Relaxed structures: I4/mmm In(101) on P63/mcm Hf5Ge3(10-10)

10 cells of In(101) on 2 of Hf5Ge3(10-10), with [10-1] along [0001]; the film is strained by −4.1% and −4.5% in the plane and +6.7% along its normal. The learned potential PET-MAD placed the film on the substrate, for up to three pairs of terminations. DFT then relaxed up to 6 Å on each side of the interface, with the rest of the substrate held and the rest of the film rigid, and the same atoms of each slab alone.

The interface (Ge24Hf40In50), relaxed in r2SCAN+rVV10:
114
Lattice="5.5015 0 0 0 15.8579 0 0 0 40.32" pbc="T T F"
Ge 1.373 6.998 7.347
Ge 1.373 14.927 7.347
Ge 4.13 0.931 7.351
Hf 1.376 1.844 7.444
Hf 4.123 6.084 7.442
Ge 4.13 8.86 7.351
Hf 1.376 9.773 7.444
Hf 4.123 14.013 7.442
Hf 4.126 2.986 9.043
Hf 1.376 4.941 9.043
Hf 4.126 10.915 9.043
Hf 1.376 12.87 9.043
Hf 2.75 0.001 9.659
Hf 5.5 0 9.66
Hf 2.75 7.929 9.659
Hf 5.5 7.929 9.66
Ge 1.378 2.422 10.053
Ge 4.129 5.506 10.052
Ge 1.378 10.351 10.053
Ge 4.129 13.435 10.052
Ge 4.126 1.546 11.567
Ge 1.376 6.382 11.564
Ge 4.126 9.475 11.567
Ge 1.376 14.31 11.564
Hf 2.75 3.966 11.958
Hf 5.5 3.964 11.959
Hf 2.75 11.895 11.958
Hf 5.5 11.893 11.959
Hf 1.375 1.001 12.516
Hf 4.126 6.928 12.516
Hf 1.375 8.93 12.516
Hf 4.126 14.857 12.516
Hf 4.126 2.001 14.249
Ge 1.375 3.087 14.249
Ge 4.126 4.842 14.249
Hf 1.375 5.928 14.249
Hf 4.126 9.93 14.249
Ge 1.375 11.016 14.249
Ge 4.126 12.771 14.249
Hf 1.375 13.856 14.249
Hf 1.353 0.968 15.943
Hf 4.16 6.951 15.95
Hf 1.41 8.911 15.954
Hf 4.101 14.877 15.953
Hf 2.756 3.962 16.524
Hf 0.004 11.893 16.536
Hf 0.004 3.965 16.552
Hf 2.754 11.891 16.565
Ge 4.092 1.528 16.933
Ge 1.426 6.397 16.929
Ge 4.178 9.46 16.941
Ge 1.337 14.322 16.946
Ge 1.375 2.387 18.338
Ge 4.135 5.527 18.367
Ge 1.382 10.322 18.386
Ge 4.124 13.467 18.367
Hf 5.415 0.018 18.92
Hf 0.098 7.896 18.912
Hf 2.848 7.941 18.899
Hf 2.666 15.847 18.906
Hf 4.071 2.961 19.366
Hf 1.446 4.942 19.353
Hf 4.192 10.906 19.382
Hf 1.322 12.892 19.391
In 0.971 2.119 21.039
In 4.623 5.741 21.098
In 1.861 10.062 21.121
In 3.708 13.758 21.081
In 1.736 7.009 21.6
In 4.478 8.813 21.609
In 3.811 0.943 21.655
In 1.054 14.912 21.683
In 5.474 11.845 22.135
In 2.719 4.007 22.153
In 4.093 14.685 24.342
In 1.33 0.396 24.414
In 1.431 9.865 24.413
In 4.09 1.972 24.487
In 4.241 5.226 24.547
In 1.487 6.716 24.509
In 4.217 8.34 24.48
In 1.397 13.14 24.54
In 1.287 3.507 24.64
In 4.049 11.466 24.651
In 1.229 0.417 27.583
In 3.979 2.002 27.583
In 1.229 3.588 27.583
In 3.979 5.174 27.583
In 1.229 6.76 27.583
In 3.979 8.345 27.583
In 1.229 9.931 27.583
In 3.979 11.517 27.583
In 1.229 13.103 27.583
In 3.979 14.689 27.583
In 4.918 0.407 30.417
In 2.167 1.993 30.417
In 4.918 3.579 30.417
In 2.167 5.165 30.417
In 4.918 6.751 30.417
In 2.167 8.336 30.417
In 4.918 9.922 30.417
In 2.167 11.508 30.417
In 4.918 13.094 30.417
In 2.167 14.68 30.417
In 3.102 0.408 33.247
In 0.352 1.994 33.247
In 3.102 3.579 33.247
In 0.352 5.165 33.247
In 3.102 6.751 33.247
In 0.352 8.337 33.247
In 3.102 9.923 33.247
In 0.352 11.508 33.247
In 3.102 13.094 33.247
In 0.352 14.68 33.247

The strained slab of I4/mmm In(101) alone (In50), relaxed in r2SCAN+rVV10:
50
Lattice="5.5015 0 0 0 15.8579 0 0 0 25.6" pbc="T T F"
In 3.029 0.574 7.137
In 0.278 2.16 7.137
In 3.029 3.746 7.137
In 0.278 5.332 7.137
In 3.029 6.917 7.137
In 0.278 8.503 7.137
In 3.029 10.089 7.137
In 0.278 11.675 7.137
In 3.029 13.261 7.137
In 0.278 14.846 7.137
In 1.207 0.563 9.968
In 3.957 2.149 9.968
In 1.207 3.734 9.968
In 3.957 5.32 9.968
In 1.207 6.906 9.968
In 3.957 8.492 9.968
In 1.207 10.078 9.968
In 3.957 11.663 9.968
In 1.207 13.249 9.968
In 3.957 14.835 9.968
In 4.893 0.566 12.8
In 2.142 2.152 12.8
In 4.893 3.738 12.8
In 2.142 5.323 12.8
In 4.893 6.909 12.8
In 2.142 8.495 12.8
In 4.893 10.081 12.8
In 2.142 11.666 12.8
In 4.893 13.252 12.8
In 2.142 14.838 12.8
In 3.08 0.557 15.634
In 0.33 2.143 15.634
In 3.08 3.728 15.634
In 0.33 5.314 15.634
In 3.08 6.9 15.634
In 0.33 8.486 15.634
In 3.08 10.072 15.634
In 0.33 11.657 15.634
In 3.08 13.243 15.634
In 0.33 14.829 15.634
In 1.265 0.557 18.463
In 4.016 2.143 18.463
In 1.265 3.729 18.463
In 4.016 5.315 18.463
In 1.265 6.901 18.463
In 4.016 8.486 18.463
In 1.265 10.072 18.463
In 4.016 11.658 18.463
In 1.265 13.244 18.463
In 4.016 14.829 18.463

The interface (Ge24Hf40In50), relaxed in r2SCAN+rVV10:
114
Lattice="5.5015 0 0 0 15.8579 0 0 0 40.32" pbc="T T F"
Ge 1.372 2.413 7.127
Ge 4.123 5.519 7.13
Ge 1.372 10.342 7.127
Ge 4.123 13.448 7.13
Hf 2.749 0.007 7.55
Hf 5.498 0 7.549
Hf 2.749 7.936 7.55
Hf 5.498 7.928 7.549
Hf 1.369 4.976 8.041
Hf 1.369 12.904 8.041
Hf 4.123 2.96 8.053
Hf 4.123 10.889 8.053
Ge 4.126 0.911 9.836
Ge 1.376 7.018 9.833
Ge 4.126 8.84 9.836
Ge 1.376 14.947 9.833
Hf 1.376 1.995 9.859
Hf 4.124 5.937 9.86
Hf 1.376 9.924 9.859
Hf 4.124 13.866 9.86
Hf 4.126 2.974 11.58
Hf 1.375 4.958 11.581
Hf 4.126 10.903 11.58
Hf 1.375 12.886 11.581
Hf 0 0 12.141
Hf 2.751 0 12.141
Hf 0 7.929 12.141
Hf 2.751 7.929 12.141
Ge 1.375 2.421 12.526
Ge 4.126 5.508 12.526
Ge 1.375 10.35 12.526
Ge 4.126 13.437 12.526
Ge 4.126 1.543 14.046
Ge 1.375 6.386 14.046
Ge 4.126 9.472 14.046
Ge 1.375 14.315 14.046
Hf 0 3.964 14.43
Hf 2.751 3.964 14.43
Hf 0 11.893 14.43
Hf 2.751 11.893 14.43
Hf 1.375 1.006 15.001
Hf 4.127 6.927 15.004
Hf 1.376 8.935 15.019
Hf 4.126 14.855 14.982
Hf 4.124 2.035 16.704
Ge 1.373 3.158 16.731
Hf 1.377 5.951 16.706
Hf 4.128 9.93 16.704
Ge 4.125 12.725 16.727
Hf 1.374 13.844 16.7
Ge 4.129 4.854 16.772
Ge 1.377 11.025 16.776
Hf 1.376 0.978 18.232
Hf 4.127 14.937 18.191
Hf 4.121 6.964 18.457
Hf 1.37 8.973 18.532
Hf 0.004 3.913 19.12
Hf 2.748 3.913 19.109
Hf 2.754 12.002 19.113
Hf 5.5 12 19.105
Ge 4.127 1.459 19.334
Ge 1.373 6.404 19.325
Ge 4.123 9.515 19.332
Ge 1.374 14.446 19.324
In 1.382 1.377 21.133
In 4.131 14.629 21.102
In 4.134 5.714 21.303
In 1.384 10.277 21.345
In 4.131 2.731 21.917
In 1.386 4.361 21.947
In 1.402 7.395 21.915
In 4.137 11.637 21.949
In 1.38 13.271 21.922
In 4.153 8.589 21.952
In 4.142 15.161 24.038
In 1.39 0.901 24.083
In 4.137 5.542 24.437
In 1.388 10.512 24.458
In 4.146 2.328 24.897
In 1.386 3.955 24.882
In 1.385 7.219 24.937
In 4.142 12.124 24.872
In 1.397 13.733 24.893
In 4.14 8.857 24.962
In 5.01 0.92 27.658
In 2.259 2.506 27.658
In 5.01 4.092 27.658
In 2.259 5.678 27.658
In 5.01 7.263 27.658
In 2.259 8.849 27.658
In 5.01 10.435 27.658
In 2.259 12.021 27.658
In 5.01 13.606 27.658
In 2.259 15.192 27.658
In 3.197 0.911 30.492
In 0.446 2.497 30.492
In 3.197 4.083 30.492
In 0.446 5.668 30.492
In 3.197 7.254 30.492
In 0.446 8.84 30.492
In 3.197 10.426 30.492
In 0.446 12.011 30.492
In 3.197 13.597 30.492
In 0.446 15.183 30.492
In 1.382 0.911 33.322
In 4.133 2.497 33.322
In 1.382 4.083 33.322
In 4.133 5.669 33.322
In 1.382 7.255 33.322
In 4.133 8.84 33.322
In 1.382 10.426 33.322
In 4.133 12.012 33.322
In 1.382 13.598 33.322
In 4.133 15.184 33.322

The interface (Ge24Hf40In50), relaxed in r2SCAN+rVV10:
114
Lattice="5.5015 0 0 0 15.8579 0 0 0 40.32" pbc="T T F"
Hf 4.129 2.806 7.338
Hf 1.371 5.124 7.341
Hf 4.129 10.735 7.338
Hf 1.371 13.053 7.341
Hf 5.5 0 7.775
Hf 2.748 7.926 7.771
Hf 5.5 7.928 7.775
Hf 2.748 15.855 7.771
Ge 1.379 2.437 7.876
Ge 4.125 5.49 7.867
Ge 1.379 10.366 7.876
Ge 4.125 13.419 7.867
Ge 4.121 1.51 9.726
Ge 1.37 6.416 9.726
Ge 4.121 9.439 9.726
Ge 1.37 14.345 9.726
Hf 2.748 3.966 9.973
Hf 5.499 3.962 9.973
Hf 2.748 11.895 9.973
Hf 5.499 11.891 9.973
Hf 1.372 1.032 10.584
Hf 4.12 6.893 10.579
Hf 1.372 8.961 10.584
Hf 4.12 14.822 10.579
Hf 4.126 2.001 12.333
Ge 1.375 3.087 12.333
Ge 4.126 4.842 12.333
Hf 1.375 5.928 12.333
Hf 4.126 9.93 12.333
Ge 1.375 11.016 12.333
Ge 4.126 12.771 12.333
Hf 1.375 13.856 12.333
Hf 1.375 1.001 14.066
Hf 4.126 6.928 14.066
Hf 1.375 8.93 14.066
Hf 4.126 14.857 14.066
Hf 0.001 11.893 14.609
Hf 2.751 11.895 14.609
Hf 2.745 3.958 14.653
Hf 5.496 3.971 14.653
Ge 4.131 1.55 15.02
Ge 1.38 6.38 15.02
Ge 4.131 9.476 14.991
Ge 1.38 14.311 14.991
Ge 1.376 10.347 16.501
Ge 4.127 13.441 16.501
Ge 1.355 2.416 16.56
Ge 4.106 5.514 16.559
Hf 0.011 7.94 16.908
Hf 2.757 7.956 16.913
Hf 0.007 15.831 16.912
Hf 2.763 15.848 16.908
Hf 4.12 10.932 17.428
Hf 1.37 12.855 17.429
Hf 4.098 2.981 17.539
Hf 1.347 4.948 17.54
Ge 4.191 8.912 19.117
Ge 1.441 14.877 19.115
Ge 4.122 0.848 19.201
Hf 1.382 1.705 19.2
Hf 4.131 6.225 19.2
Ge 1.369 7.082 19.2
Hf 1.4 9.939 19.19
Hf 4.151 13.852 19.19
In 5.21 3.713 20.454
In 2.458 4.217 20.456
In 3.963 11.129 20.707
In 1.212 12.665 20.711
In 2.846 8.002 21.499
In 0.108 15.786 21.503
In 2.712 1.423 21.924
In 5.448 6.507 21.928
In 0.795 10.016 22.239
In 3.545 13.78 22.242
In 4.66 3.231 23.485
In 1.908 4.702 23.478
In 4.221 9.265 24.335
In 1.469 14.516 24.346
In 4.302 0.25 24.524
In 1.551 7.68 24.522
In 1.814 11.25 24.692
In 4.564 12.528 24.685
In 1.587 1.872 24.794
In 4.335 6.058 24.796
In 2.418 0.006 27.447
In 5.168 1.591 27.447
In 2.418 3.177 27.447
In 5.168 4.763 27.447
In 2.418 6.349 27.447
In 5.168 7.935 27.447
In 2.418 9.52 27.447
In 5.168 11.106 27.447
In 2.418 12.692 27.447
In 5.168 14.278 27.447
In 3.356 1.582 30.281
In 0.605 3.168 30.281
In 3.356 4.754 30.281
In 0.605 6.34 30.281
In 3.356 7.926 30.281
In 0.605 9.511 30.281
In 3.356 11.097 30.281
In 0.605 12.683 30.281
In 3.356 14.269 30.281
In 0.605 15.854 30.281
In 1.541 1.583 33.111
In 4.291 3.169 33.111
In 1.541 4.755 33.111
In 4.291 6.34 33.111
In 1.541 7.926 33.111
In 4.291 9.512 33.111
In 1.541 11.098 33.111
In 4.291 12.683 33.111
In 1.541 14.269 33.111
In 4.291 15.855 33.111
